Relaxed surfaces of V2TeO7 (P212121)

Miller indices refer to the conventional cell with roughly a = 8.1 Å, b = 8.8 Å, c = 9.2 Å. A slab's termination, or an adsorbate's site, needn't be the most stable one. Unless it was free, the lattice is the bulk crystal's, which may come from another functional.

A (001) slab (56 O, 8 Te and 16 V atoms), relaxed in r2SCAN with the first 44 atoms held:
80
Lattice="8.1117 0 0 0 8.8107 0 0 0 34.5625" pbc="T T F"
O 7.153 4.545 11.869
O 3.503 5.03 12.583
O 4.608 0.625 12.8
O 0.959 0.139 13.515
V 7.374 4.965 13.549
O 0.352 6.125 13.681
O 4.849 3.149 14.001
V 4.985 1.382 14.216
O 5.891 5.613 14.222
O 7.939 3.579 14.496
O 6.526 0.968 14.674
Te 4.186 4.769 14.754
Te 0.131 8.447 15.219
O 2.47 3.437 15.3
O 3.883 0.826 15.477
V 0.929 3.024 15.758
O 1.835 7.603 15.752
O 0.793 1.256 15.972
O 4.408 7.091 16.292
V 3.318 8.251 16.424
O 5.015 4.266 16.459
O 0.552 3.781 17.173
O 7.559 8.186 17.39
V 4.794 3.846 18.139
O 3.097 8.671 18.104
O 3.704 2.685 18.271
O 7.319 5.662 18.59
O 6.277 3.198 18.811
V 7.182 7.429 18.805
O 4.228 5.231 19.085
Te 7.981 4.042 19.343
O 5.641 7.842 19.263
Te 3.925 0.363 19.808
O 1.586 5.374 19.889
O 0.173 7.985 20.067
O 2.221 1.208 20.341
V 3.127 5.787 20.347
O 3.263 7.555 20.562
O 7.76 1.72 20.881
V 0.738 0.559 21.013
O 7.153 4.545 21.048
O 3.503 5.03 21.762
O 4.608 0.625 21.979
O 0.959 0.139 22.693
O 4.074 2.627 8.519
O 6.922 8.673 8.55
O 6.474 3.764 9.162
O 7.412 6.124 9.493
V 4.826 3.452 9.645
O 3.962 5.03 9.938
V 7.234 7.877 9.876
Te 8.039 4.468 10.145
O 0.632 8.438 10.614
Te 4.23 0.484 10.813
O 4.995 2.359 10.983
O 1.419 5.611 10.982
O 5.984 8.231 11.012
V 3.089 5.839 11.218
O 3.401 7.531 11.381
O 2.557 1.412 11.465
O 8.089 2.032 11.694
V 0.992 0.808 11.869
V 7.12 5.213 22.693
O 0.023 6.437 22.869
O 5.555 5.817 23.097
O 4.711 3.125 23.182
V 5.023 1.434 23.344
O 6.692 1.206 23.581
O 2.127 3.825 23.551
O 3.116 6.764 23.58
Te 3.882 4.889 23.749
O 7.48 4.032 23.948
Te 0.073 0.063 24.417
O 4.149 0.624 24.625
V 0.878 3.472 24.686
V 3.285 7.857 24.918
O 0.7 1.719 25.07
O 1.638 8.169 25.4
O 1.189 4.268 26.013
O 4.038 7.033 26.044

A (100) slab (56 O, 8 Te and 16 V atoms), relaxed in r2SCAN with the first 40 atoms held:
80
Lattice="8.8107 0 0 0 9.1786 0 0 0 31.6679" pbc="T T F"
O 1.208 0.765 11.971
O 3.437 4.902 12.22
O 8.671 7.707 12.847
V 5.787 0.771 12.877
O 7.555 0.986 13.013
V 8.251 6.027 13.068
O 5.03 2.186 13.254
O 2.685 7.873 13.454
O 0.826 5.08 13.633
Te 0.363 0.232 13.676
Te 4.769 4.357 13.937
O 5.231 8.688 13.979
O 7.091 5.895 14.158
O 0.625 2.403 14.358
V 3.846 7.741 14.544
O 3.149 3.604 14.599
V 1.382 3.818 14.735
O 4.266 6.061 14.765
O 7.842 8.866 15.392
O 5.613 3.824 15.641
O 3.198 8.414 16.027
O 0.968 4.276 16.276
O 4.545 1.472 16.903
V 7.429 8.408 16.933
V 4.965 3.152 17.124
O 5.662 8.193 17.069
O 8.186 6.992 17.31
O 1.72 1.305 17.51
O 3.579 4.099 17.689
Te 4.042 8.946 17.731
O 7.985 0.491 18.035
Te 8.447 4.822 17.992
O 6.125 3.284 18.214
O 3.781 6.775 18.414
V 0.559 1.437 18.6
O 1.256 5.575 18.655
O 0.139 3.117 18.821
V 3.024 5.36 18.791
O 5.374 0.313 19.447
O 7.603 5.354 19.697
O 4.925 3.452 7.421
O 7.868 8.323 7.477
O 5.402 8.606 8.707
V 7.208 8.288 8.904
V 4.868 3.524 8.991
O 1.566 1.484 9.381
O 3.534 4.628 9.455
O 4.585 1.91 9.639
O 6.381 4.167 9.61
O 7.456 6.751 9.613
Te 4.055 0.017 9.856
O 7.94 0.356 9.939
Te 8.202 4.852 9.875
V 0.425 1.436 10.495
O 3.739 7.197 10.568
O 8.608 3.018 10.74
O 1.294 5.739 10.688
V 2.988 5.659 10.774
O 5.287 0.126 11.366
O 7.584 5.226 11.66
O 1.226 0.637 20.008
O 3.523 4.715 20.302
V 5.823 1.069 20.894
O 0.203 7.608 20.928
O 7.516 1.149 20.98
O 5.072 2.608 21.1
V 8.385 6.026 21.173
O 0.871 4.946 21.729
Te 0.609 0.263 21.793
Te 4.756 4.607 21.812
O 4.226 6.5 22.029
O 1.355 2.162 22.055
O 2.43 8.756 22.058
O 5.277 0.039 22.213
O 7.244 6.073 22.287
V 3.942 8.113 22.677
V 1.603 3.699 22.764
O 3.409 4.017 22.961
O 0.943 3.734 24.191
O 3.886 8.041 24.247

A (010) slab (56 O, 8 Te and 16 V atoms), relaxed in r2SCAN with the first 44 atoms held:
80
Lattice="8.1117 0 0 0 9.1786 0 0 0 34.0744" pbc="T T F"
O 0.793 3.604 11.685
O 7.76 7.873 12.149
O 3.704 1.305 13.115
V 0.929 3.818 13.453
O 6.277 0.765 13.627
O 4.849 5.575 13.578
O 2.47 4.276 13.866
O 7.939 5.08 14.009
O 0.552 2.403 14.21
V 4.794 1.437 14.275
Te 7.981 0.232 14.471
O 5.015 3.117 14.695
O 7.153 7.707 14.974
Te 4.186 4.822 15.198
V 7.374 6.027 15.394
O 3.503 6.992 15.459
O 4.228 0.491 15.661
O 1.586 8.866 15.803
O 5.891 5.354 16.042
O 7.319 0.986 16.091
V 3.127 8.408 16.216
O 0.352 5.895 16.554
O 4.408 3.284 17.52
V 7.182 0.771 17.858
O 1.835 3.824 18.032
O 3.263 8.193 17.984
O 5.641 0.313 18.271
O 0.173 8.688 18.414
O 7.559 2.186 18.615
V 3.318 3.152 18.681
Te 0.131 4.357 18.877
O 3.097 1.472 19.1
O 0.959 6.061 19.379
Te 3.925 8.946 19.603
V 0.738 7.741 19.799
O 4.608 6.775 19.865
O 3.883 4.099 20.066
O 6.526 4.902 20.208
O 2.221 8.414 20.448
O 0.793 3.604 20.496
V 4.985 5.36 20.622
O 7.76 7.873 20.96
O 3.704 1.305 21.925
O 4.849 5.575 22.389
O 6.577 1.222 7.902
O 4.078 2.89 8.972
O 1.467 3.482 9.221
V 6.494 0.678 9.371
O 7.588 8.441 9.472
O 4.79 0.034 9.686
V 2.925 3 10.041
Te 7.79 3.881 10.124
O 7.116 1.902 10.424
O 0.212 5.877 10.365
O 2.096 7.948 10.527
O 2.674 1.365 10.734
V 0.325 7.535 10.708
O 4.798 6.617 11.036
Te 3.61 8.925 11.129
O 3.545 4.195 11.247
O 6.302 4.352 11.491
V 4.861 5.195 11.814
V 0.805 3.984 22.26
O 2.246 4.826 22.583
O 7.601 4.983 22.827
Te 7.666 0.254 22.946
O 0.742 2.562 23.038
O 6.73 7.814 23.341
V 4.381 1.644 23.366
O 6.151 1.231 23.548
O 4.268 3.302 23.71
O 3.061 7.277 23.651
Te 3.734 5.298 23.951
V 6.981 6.179 24.034
O 0.734 9.145 24.388
O 3.532 0.738 24.602
V 2.438 8.501 24.704
O 5.523 5.696 24.854
O 0.022 6.288 25.103
O 2.522 7.957 26.173
